Relaxed crystal structures

K2Mn5F12 (R-3), relaxed in r2SCAN+U:
{"group": "R-3", "cell": {"a": 5.698, "c": 27.368}, "sites": [["K", "6c", 0, 0, 0.2075], ["Mn", "3b", 0, 0, 0.5], ["Mn", "6c", 0, 0, 0.0754], ["Mn", "6c", 0, 0, 0.3445], ["F", "18f", 0.3564, 0.0317, 0.0368], ["F", "18f", 0.2108, 0.3233, 0.1227]]}

K4Mn3F12 (P2/m), relaxed in r2SCAN+U:
{"group": "P2/m", "cell": {"a": 5.72, "b": 8.48, "c": 5.745, "beta": 91.08}, "sites": [["K", "2i", 0, 0.2741, 0], ["K", "2l", 0.5, 0.2758, 0.5], ["Mn", "1c", 0, 0, 0.5], ["Mn", "1d", 0.5, 0, 0], ["Mn", "1e", 0.5, 0.5, 0], ["F", "2j", 0.5, 0.2452, 0], ["F", "2k", 0, 0.2147, 0.5], ["F", "2m", 0.2022, 0, 0.2027], ["F", "2m", 0.2858, 0, 0.6925], ["F", "2n", 0.2698, 0.5, 0.7719], ["F", "2n", 0.275, 0.5, 0.226]]}

Cs2Mn3F8 (P-3m1), relaxed in r2SCAN+U:
{"group": "P-3m1", "cell": {"a": 6.231, "c": 8.375}, "sites": [["Cs", "2d", "2/3", "1/3", 0.1939], ["Mn", "1a", 0, 0, 0], ["Mn", "2d", "1/3", "2/3", 0.2517], ["F", "2d", "1/3", "2/3", 0.4779], ["F", "6i", 0.1673, 0.3346, 0.1371]]}

K3Mn4F12 (P4/mmm), relaxed in r2SCAN+U:
{"group": "P4/mmm", "cell": {"a": 5.808, "c": 8.225}, "sites": [["K", "1a", 0, 0, 0], ["K", "1b", 0, 0, 0.5], ["K", "1c", 0.5, 0.5, 0], ["Mn", "4i", 0, 0.5, 0.2536], ["F", "2e", 0, 0.5, 0.5], ["F", "2f", 0, 0.5, 0], ["F", "8r", 0.243, 0.243, 0.2404]]}

MnF2 (P-31m), relaxed in r2SCANh:
{"group": "P-31m", "cell": {"a": 5.405, "c": 4.513}, "sites": [["Mn", "1a", 0, 0, 0], ["Mn", "2d", "1/3", "2/3", 0.5], ["F", "6k", 0.3305, 0, 0.2582]]}
